Relaxed structures from a DFT study of an adlayer of atomic I on Al/Ni-terminated NiAl(110)

They can include metastable forms and reference structures, such as a clean host or a free molecule. Learned potentials proposed many of the starting structures, and made any amorphous part.

A slab (Al32I8Ni32), relaxed in rev-vdW-DF2 with the first 32 atoms held:
72
Lattice="9.9787 0 0 -3.3262 9.408 0 0 0 22.5" pbc="T T F"
Ni 0 0 6
Al 2.495 0 6
Ni 4.989 0 6
Al 7.484 0 6
Al -0.832 2.352 6
Ni 1.663 2.352 6
Al 4.158 2.352 6
Ni 6.652 2.352 6
Ni -1.663 4.704 6
Al 0.832 4.704 6
Ni 3.326 4.704 6
Al 5.821 4.704 6
Al -2.495 7.056 6
Ni 0 7.056 6
Al 2.495 7.056 6
Ni 4.989 7.056 6
Al 0.832 1.176 8.037
Ni 3.326 1.176 8.037
Al 5.821 1.176 8.037
Ni 8.316 1.176 8.037
Ni 0 3.528 8.037
Al 2.495 3.528 8.037
Ni 4.989 3.528 8.037
Al 7.484 3.528 8.037
Al -0.832 5.88 8.037
Ni 1.663 5.88 8.037
Al 4.158 5.88 8.037
Ni 6.653 5.88 8.037
Ni -1.663 8.232 8.037
Al 0.832 8.232 8.037
Ni 3.326 8.232 8.037
Al 5.821 8.232 8.037
Al 2.495 0 10.018
Al 7.484 0 10.018
Al -0.831 2.352 10.018
Al 4.158 2.352 10.019
Al 0.832 4.704 10.018
Al 5.821 4.704 10.018
Al -2.494 7.056 10.018
Al 2.495 7.056 10.018
Ni 4.98 0.007 10.117
Ni 6.662 2.345 10.117
Ni 1.654 2.359 10.117
Ni 3.336 4.697 10.117
Ni 8.306 4.711 10.117
Ni 0.01 7.049 10.117
Ni 4.98 7.063 10.117
Ni -3.316 9.401 10.117
Ni 3.339 1.166 11.922
Ni 8.303 1.185 11.922
Ni 0.013 3.519 11.922
Ni 4.976 3.537 11.922
Ni 1.651 5.889 11.922
Ni 6.666 5.871 11.921
Ni -1.675 8.241 11.922
Ni 3.339 8.223 11.922
Al 0.832 1.176 12.186
Al 5.821 1.176 12.185
Al 2.495 3.528 12.186
Al 7.484 3.528 12.185
Al -0.831 5.881 12.186
Al 4.158 5.88 12.185
Al 0.831 8.232 12.186
Al 5.821 8.232 12.185
I 9.065 0.645 14.368
I 2.573 1.709 14.367
I 5.74 2.998 14.368
I -0.754 4.061 14.366
I 2.413 5.349 14.369
I 5.898 6.413 14.365
I -0.914 7.701 14.372
I 2.572 8.765 14.366

A slab (Al32I9Ni32), relaxed in rev-vdW-DF2 with the first 32 atoms held:
73
Lattice="9.9787 0 0 -3.3262 9.408 0 0 0 22.5" pbc="T T F"
Ni 0 0 6
Al 2.495 0 6
Ni 4.989 0 6
Al 7.484 0 6
Al -0.832 2.352 6
Ni 1.663 2.352 6
Al 4.158 2.352 6
Ni 6.652 2.352 6
Ni -1.663 4.704 6
Al 0.832 4.704 6
Ni 3.326 4.704 6
Al 5.821 4.704 6
Al -2.495 7.056 6
Ni 0 7.056 6
Al 2.495 7.056 6
Ni 4.989 7.056 6
Al 0.832 1.176 8.037
Ni 3.326 1.176 8.037
Al 5.821 1.176 8.037
Ni 8.316 1.176 8.037
Ni 0 3.528 8.037
Al 2.495 3.528 8.037
Ni 4.989 3.528 8.037
Al 7.484 3.528 8.037
Al -0.832 5.88 8.037
Ni 1.663 5.88 8.037
Al 4.158 5.88 8.037
Ni 6.653 5.88 8.037
Ni -1.663 8.232 8.037
Al 0.832 8.232 8.037
Ni 3.326 8.232 8.037
Al 5.821 8.232 8.037
Al 4.173 2.343 10.03
Al 9.133 2.351 9.998
Al 0.851 4.7 10.029
Al 5.84 4.712 10.044
Al -0.83 9.394 10.014
Al 4.144 9.388 10.032
Ni 1.659 2.342 10.094
Ni 6.657 2.335 10.095
Ni -1.64 4.719 10.108
Ni 3.347 4.688 10.095
Al -2.476 7.053 10.054
Ni 0.021 7.06 10.131
Al 2.511 7.05 10.058
Ni 5.009 7.054 10.079
Ni -3.322 9.407 10.076
Ni 1.649 9.397 10.124
Ni 3.34 1.149 11.94
Ni 8.309 1.134 11.936
Ni -0.021 3.497 11.926
Ni 4.987 3.532 11.977
Ni 1.65 5.852 11.991
Ni 6.638 5.929 12.032
Ni 3.41 8.205 12.027
Ni -1.636 8.252 11.995
Al 0.807 1.179 12.064
Al 2.523 3.489 12.11
Al 7.447 3.557 12.082
Al 4.179 5.868 12.113
Al 5.829 8.236 12.125
Al 5.832 1.165 12.186
Al -0.786 5.871 12.16
Al 0.892 8.201 12.176
I 8.992 2.318 14.148
I 2.286 0.289 14.211
I 5.269 2.907 14.432
I 1.938 4.838 14.388
I 7.696 5.991 14.413
I 2.617 8.494 14.444
I 5.892 8.785 16.408
I 4.689 6.13 17.07
I 3.442 3.565 17.668
